Relaxed surfaces of Ta2Li2TeO9 (R3c)

Miller indices refer to the conventional cell with roughly a = 5.0 Å, c = 40.2 Å. A slab's termination, or an adsorbate's site, needn't be the most stable one. Unless it was free, the lattice is the bulk crystal's, which may come from another functional.

A (11-20) slab (20 Li, 90 O, 20 Ta and 10 Te atoms), relaxed in r2SCAN:
140
Lattice="8.6675 0 0 2.8892 13.3998 0 0 0 26.7797" pbc="T T F"
Li 4.492 12.078 6.886
O 5.824 8.425 7.136
O 2.769 11.481 7.148
O 6.117 12.836 7.209
O 9.023 2.765 7.317
O 5.8 3.974 7.358
O 2.33 8.047 7.361
O 3.089 3.054 7.636
O 8.283 7.324 7.625
O 8.826 12.411 7.679
Li 7.155 2.496 8.024
Li 7.12 5.472 7.99
Li 4.008 8.812 7.954
Te 7.135 8.69 8.349
Ta 10.158 11.184 8.341
Ta 4.391 4.314 8.418
O 2.875 5.594 8.437
Ta 10.135 6.901 8.392
Te 1.596 2.252 8.53
Ta 7.297 13.254 8.489
O 8.638 9.819 8.558
O 5.709 1.321 9.122
O 0.276 1.017 9.243
O 8.787 5.362 9.159
O 5.534 5.744 9.239
O 5.961 9.989 9.216
O 2.907 1.098 9.252
O 2.82 9.928 9.319
O 10.277 12.235 9.926
O 7.139 7.786 9.988
O 7.196 12.133 9.977
O 1.537 3.32 10.08
O 7.202 3.267 10.05
O 4.414 3.36 10.107
O 10.171 7.777 10.078
O 4.222 7.822 10.154
O 4.376 12.206 10.223
Te 5.825 2.186 10.833
Ta 8.591 4.511 10.783
Ta 5.73 11.055 10.817
Ta 5.662 6.658 10.913
Te 2.874 8.928 10.909
Ta 2.947 13.363 10.853
Li 2.925 1.895 11.007
Li 2.815 4.553 11.029
Li 8.612 8.582 10.996
Li 8.713 11.496 10.985
O 7.195 1.075 11.547
O 7.178 5.546 11.546
O 4.519 1.071 11.674
O 4.294 9.967 11.718
O 10.098 9.968 11.687
O 1.348 1.103 11.832
O 4.398 5.504 11.775
O 1.27 5.553 11.774
O 7.241 9.95 11.762
O 5.964 12.2 12.421
O 5.775 3.261 12.462
O 2.784 7.828 12.464
O 5.877 7.828 12.538
O 2.778 12.183 12.49
O 2.855 3.258 12.579
O 8.693 3.29 12.557
O 8.599 7.794 12.739
O 8.705 12.224 12.75
Li 7.206 1.944 13.35
Te 1.406 2.246 13.377
Ta 4.374 4.42 13.397
Li 7.291 4.693 13.379
Ta 10.079 6.625 13.393
Li 4.316 8.644 13.43
Te 7.184 8.945 13.402
Ta 10.152 11.12 13.382
Li 4.402 11.392 13.401
Ta 7.19 13.325 13.387
O 2.821 1.094 14.04
O 2.926 5.524 14.029
O 8.767 1.128 14.241
O 5.804 9.99 14.223
O 8.634 9.958 14.201
O 5.673 1.128 14.316
O 5.667 5.483 14.289
O 2.886 9.961 14.317
O 8.853 5.5 14.358
O 7.126 7.803 14.948
O 1.463 3.25 15.018
O 10.176 12.203 15.005
O 7.049 12.253 15.005
O 4.319 3.268 15.093
O 7.183 3.267 15.062
O 10.298 7.771 15.106
O 4.306 7.775 15.232
O 4.289 12.246 15.234
Li 2.834 1.882 15.784
Li 2.934 4.796 15.794
Li 8.704 8.595 15.772
Li 8.593 11.253 15.75
Te 5.763 2.228 15.871
Ta 5.836 6.663 15.927
Te 2.936 8.886 15.946
Ta 11.44 13.358 15.866
Ta 8.62 4.356 15.963
Ta 5.702 11.21 15.996
O 7.111 1.122 16.625
O 7.266 5.506 16.557
O 4.393 1.077 16.702
O 4.313 9.967 16.729
O 7.315 10.02 16.7
O 10.192 10.06 16.672
O 1.361 1.086 16.792
O 1.417 5.433 16.802
O 4.498 5.535 16.854
O 5.709 3.228 17.461
O 6.054 7.717 17.536
O 8.685 7.798 17.528
O 11.312 12.444 17.541
O 8.851 3.289 17.564
O 5.898 12.062 17.621
O 2.82 8.021 17.657
O 2.859 3.119 18.221
Te 7.374 8.952 18.249
Ta 1.518 6.554 18.291
O 8.653 12.294 18.343
Ta 4.357 0.201 18.388
Te 1.356 1.99 18.431
Ta 4.379 4.484 18.439
Ta 10.169 11.014 18.362
Li 6.898 2.112 18.825
Li 4.266 9.196 18.756
Li 4.231 12.172 18.79
O 3.048 5.711 19.101
O 8.868 9.754 19.144
O 2.504 0.624 19.155
O 5.219 1.347 19.419
O 2.911 10.674 19.422
O 6.134 9.465 19.463
O 8.713 1.725 19.644
O 5.658 4.781 19.631
O 9.006 6.136 19.571
Li 7.381 5.378 19.894

A (01-18) slab (16 Li, 72 O, 16 Ta and 8 Te atoms), relaxed in r2SCAN with the first 44 atoms held:
112
Lattice="5.0042 0 0 0 17.695 0 0 0 27.5937" pbc="T T F"
O 4.099 2.59 11.493
O 0.905 11.437 11.493
Ta 0 0.918 11.788
Ta 0 9.765 11.788
O 3.438 5.29 11.858
O 1.566 14.137 11.858
Ta 2.502 3.542 12.143
O 4.197 7.904 12.143
Ta 2.502 12.39 12.143
O 0.807 16.751 12.143
O 1.591 1.813 12.393
O 3.413 10.661 12.393
Te 0 6.187 12.517
Te 0 15.034 12.517
O 0.858 4.489 12.786
O 4.146 13.336 12.786
Li 2.502 0.148 13.032
Li 2.502 8.996 13.032
O 1.62 6.985 13.209
O 3.384 15.832 13.209
O 4.318 0.79 13.58
O 0.687 9.637 13.58
O 3.21 3.431 14.014
O 1.794 12.278 14.014
O 4.192 6.071 14.268
O 0.813 14.919 14.268
Li 0 4.099 14.531
Li 0 12.946 14.531
O 3.407 8.607 14.775
O 1.597 17.454 14.775
O 0.936 2.46 15.139
Ta 2.502 6.935 15.07
O 4.069 11.307 15.139
Ta 2.502 15.783 15.07
Ta 0 0.712 15.425
O 1.695 5.073 15.425
Ta 0 9.559 15.425
O 3.31 13.921 15.425
O 0.911 7.83 15.675
O 4.093 16.678 15.675
Te 2.502 3.357 15.799
Te 2.502 12.204 15.799
O 3.36 1.659 16.068
O 1.644 10.506 16.068
O 1.771 0.16 7.441
O 3.233 9.007 7.441
Li 0.167 1.091 7.509
Li 4.837 9.938 7.509
O 0.991 2.861 7.738
O 4.013 11.709 7.738
O 1.5 5.485 8.189
O 3.505 14.333 8.189
O 0.825 8.127 8.484
O 4.179 16.975 8.484
Ta 2.319 3.745 8.56
O 4.025 4.803 8.589
Ta 2.685 12.592 8.56
O 0.979 13.65 8.589
O 3.37 1.954 8.795
O 1.634 10.801 8.795
Ta 0.045 6.397 8.976
Ta 4.959 15.244 8.976
Te 2.516 0.178 9.089
Te 2.488 9.026 9.089
Li 4.983 2.708 9.527
O 3.328 7.29 9.497
Li 0.021 11.555 9.527
O 1.676 16.138 9.497
O 0.938 0.957 10.033
O 4.066 9.805 10.033
O 1.756 3.671 10.346
O 3.249 12.518 10.346
O 0.74 6.218 10.747
O 4.264 15.066 10.747
O 3.368 0.052 10.912
O 1.636 8.9 10.912
Li 2.53 7.014 11.194
Li 2.475 15.861 11.194
Li 0.028 5.99 16.287
Li 4.976 14.838 16.287
O 4.061 4.168 16.535
O 0.943 13.016 16.535
O 3.248 6.815 16.895
O 1.757 15.662 16.895
O 0.763 0.547 17.301
O 4.241 9.395 17.301
O 1.649 3.223 17.564
O 3.355 12.07 17.564
Li 2.579 1.389 17.922
Li 2.425 10.236 17.922
O 0.9 5.821 18.101
O 4.104 14.669 18.101
Ta 0.086 4.054 18.555
Ta 2.582 6.627 18.599
Ta 4.918 12.901 18.555
Ta 2.422 15.475 18.599
O 4.148 2.161 18.864
O 1.514 8.43 18.91
O 0.857 11.009 18.864
O 3.491 17.278 18.91
Te 0.144 0.483 19.061
O 3.39 5.022 19.129
Te 4.86 9.33 19.061
O 1.614 13.869 19.129
O 4.032 7.644 19.457
O 0.972 16.492 19.457
O 1.481 1.311 19.961
Li 2.394 3 20.031
O 3.523 10.159 19.961
Li 2.61 11.847 20.031
O 0.823 4.015 20.15
O 4.182 12.862 20.15

A (01-15) slab (12 Li, 54 O, 12 Ta and 6 Te atoms), relaxed in r2SCAN with the first 30 atoms held:
84
Lattice="5.0042 0 0 2.5021 15.2225 0 0 0 26.0596" pbc="T T F"
O 4.197 2.202 10.98
O 5.94 14.81 11.265
O 5.817 9.51 11.542
O 6.602 12.095 11.491
Li 2.502 3.46 11.612
Te 5.004 0.606 11.715
O 1.794 6.876 11.864
Ta 5.004 13.165 11.921
O 5.691 4.204 12.01
Ta 2.502 10.526 12.139
O 1.62 1.534 12.219
Li 5.004 7.641 12.225
O 3.36 14.228 12.345
O 4.093 11.531 12.538
O 3.31 8.785 12.887
O 4.069 6.171 13.172
O 4.192 0.87 13.45
O 3.407 3.456 13.398
Li 5.004 10.043 13.52
Te 2.502 7.189 13.623
Ta 5.004 4.526 13.828
O 5.712 13.46 13.771
O 1.816 10.787 13.917
Ta 2.502 1.887 14.047
O 5.886 8.117 14.126
Li 2.502 14.224 14.132
O 1.644 5.589 14.252
O 0.911 2.891 14.445
O 1.695 0.146 14.795
O 3.438 12.754 15.08
O 0.684 1.295 7.21
O 3.955 13.998 7.569
O 3.577 11.353 7.694
Te 2.559 2.587 7.902
Li 5.016 6.921 8.147
O 4.247 8.855 8.123
Li 2.562 9.726 8.163
O 6.527 13.444 8.159
Ta 2.56 15.147 8.214
O 3.262 6.317 8.251
O 3.249 0.883 8.419
Ta 4.845 12.505 8.378
O 4.177 3.436 8.48
O 5.897 10.834 9.026
O 1.521 8.199 9.246
O 0.913 5.515 9.486
O 1.687 2.836 9.564
Li 2.449 11.866 9.612
Te 5.002 9.27 9.802
Ta 2.57 6.607 9.896
O 0.746 0.248 9.963
O 4.249 12.877 10.108
Ta 4.992 4.033 10.16
Li 2.535 1.102 10.334
O 3.402 10.213 10.331
O 4.168 7.661 10.484
O 3.399 4.914 10.631
Li 5.018 1.3 15.27
O 3.317 7.401 15.348
O 4.108 10.041 15.27
Te 4.988 13.717 15.538
O 4.268 4.772 15.708
O 3.264 2.173 15.837
Ta 2.526 11.086 15.928
Ta 4.943 8.525 15.985
Li 2.479 5.736 16.073
O 6.611 14.76 16.057
O 5.889 12.243 16.308
O 1.557 9.461 16.469
O 5.948 6.709 16.797
O 4.233 14.118 17.245
O 1.597 4.265 17.42
Te 4.955 5.203 17.394
O 3.279 11.364 17.53
Ta 2.695 2.489 17.583
Li 2.438 7.956 17.575
O 1.079 1.521 17.665
O 4.196 8.568 17.68
Ta 2.51 15.049 17.796
O 3.626 6.269 18.103
Li 4.706 12.359 18.118
O 4.119 3.72 18.253
O 3.601 1.114 18.401
O 7.273 13.962 19.122

A (11-23) slab (20 Li, 90 O, 20 Ta and 10 Te atoms), relaxed in r2SCAN with the first 59 atoms held:
140
Lattice="8.6675 0 0 -1.4446 13.6314 0 0 0 28.5179" pbc="T T F"
Ta 2.889 12.252 11.774
O 1.488 8.764 11.95
O 4.294 8.765 11.945
O 7.22 8.751 12.018
Li 7.223 0.569 12.138
Te 1.445 0.83 12.187
O 2.802 6.497 12.293
O 5.91 6.482 12.369
O -0.045 6.455 12.517
Ta 4.334 3.026 12.597
Li 7.223 3.251 12.639
O 1.4 13.24 12.679
O -1.313 13.213 12.827
O 4.247 13.199 12.903
Ta 1.445 5.207 13.004
O 2.76 10.833 13.134
O 5.904 10.834 13.128
O 0.003 10.793 13.349
Li 4.334 7.155 13.368
Te 7.223 7.416 13.417
O 2.893 3.955 13.469
O 0.126 3.914 13.689
O 5.649 3.915 13.683
Ta 1.445 9.612 13.827
Li 4.334 9.837 13.869
O 1.442 1.57 13.973
O 4.377 1.558 14.042
O 7.183 1.557 14.046
Ta 7.223 11.793 14.234
O -0.04 8.306 14.404
O 5.821 8.305 14.409
O 2.886 8.292 14.478
Li 2.889 0.109 14.598
Te 5.778 0.37 14.646
O 1.576 6.023 14.829
O 7.136 6.037 14.753
O 4.289 5.996 14.976
Ta 0 2.566 15.056
Li 2.889 2.792 15.099
O 5.734 12.781 15.139
O 3.021 12.753 15.286
O -0.087 12.739 15.362
Ta 5.778 4.748 15.464
O 1.571 10.375 15.588
O 7.093 10.374 15.594
Li 0 6.695 15.827
O 4.337 10.334 15.808
O 7.226 3.495 15.928
Te 2.889 6.957 15.876
O 1.315 3.455 16.143
O 4.46 3.454 16.149
Ta 5.778 9.152 16.286
Li 0 9.378 16.328
O 5.775 1.111 16.433
O 0.043 1.098 16.501
O 2.849 1.097 16.506
Ta 2.889 11.334 16.694
O 1.488 7.845 16.869
O 4.294 7.846 16.864
O 4.933 7.915 7.307
O 2.659 10.605 7.569
Li 4.344 11.465 7.736
Li 3.399 8.792 7.811
Te 6.515 8.255 8.122
O 6.048 12.113 8.125
O 0.177 11.992 8.447
O 4.631 1.981 8.727
O 1.127 3.665 8.812
Ta 1.405 10.543 8.933
O 7.337 2.31 9.134
O 0.163 9.215 9.144
O 6.826 6.745 9.328
Ta 7.263 12.503 9.39
O 5.796 9.274 9.543
Li 3.035 1.115 9.622
Li 2.179 5.071 9.649
O 2.905 9.185 9.609
Te 5.889 1.29 9.826
O 1.6 6.829 9.91
Ta 0.002 3.362 10.143
O 4.256 6.802 10.06
Li -0.07 7.538 10.249
O 7.22 0.042 10.276
O 3.101 13.618 10.336
O 1.354 0.252 10.36
O 7.248 4.561 10.649
Ta 5.711 5.749 10.665
O 7.191 11.186 10.684
O 1.598 11.339 10.685
Te 2.792 7.832 10.888
O 4.368 11.312 10.938
O 4.551 4.296 11.126
O 1.232 4.406 11.305
Ta 5.665 10.019 11.342
Li 0.013 10.101 11.408
O 2.887 2.003 11.633
O 5.852 2.056 11.567
O 0.033 2.045 11.66
O 7.293 7.835 16.914
Li 5.74 13.223 16.969
Te 0.018 13.519 17.087
O 6.029 5.514 17.248
O 2.768 5.624 17.306
Li 7.172 2.233 17.39
Ta 4.262 2.101 17.537
O -0.007 5.491 17.519
O 1.378 12.331 17.635
Ta 1.439 4.321 17.749
O 7.293 12.3 17.672
O 4.244 12.318 17.808
O 5.939 9.839 18.034
O 2.656 10.025 18.089
Te 7.139 6.595 18.39
O 5.824 2.991 18.505
O 2.967 3.166 18.498
Ta 1.461 8.557 18.698
O 1.427 0.643 18.817
Li 4.459 8.766 18.809
O 0.015 9.903 18.837
O 0.32 3.126 18.887
O 4.55 0.793 18.958
O 0.024 7.334 19.235
Ta 7.223 11.113 19.158
O 5.763 7.36 19.335
O 7.218 0.473 19.406
Te 4.283 12.934 19.575
O 7.256 5.19 19.719
O 2.772 7.895 19.742
Ta 0.169 1.629 20.033
Li 1.151 12.818 20.043
Li 4.177 6.608 20.082
O 5.451 11.525 20.052
Ta 6.204 3.713 20.165
Li 3.029 2.478 20.439
O -0.56 12.083 20.367
O 2.975 12.519 20.743
O 4.769 4.874 20.868
O 7.41 2.59 21.047
O 1.468 1.745 21.217
O 4.512 3.435 21.161
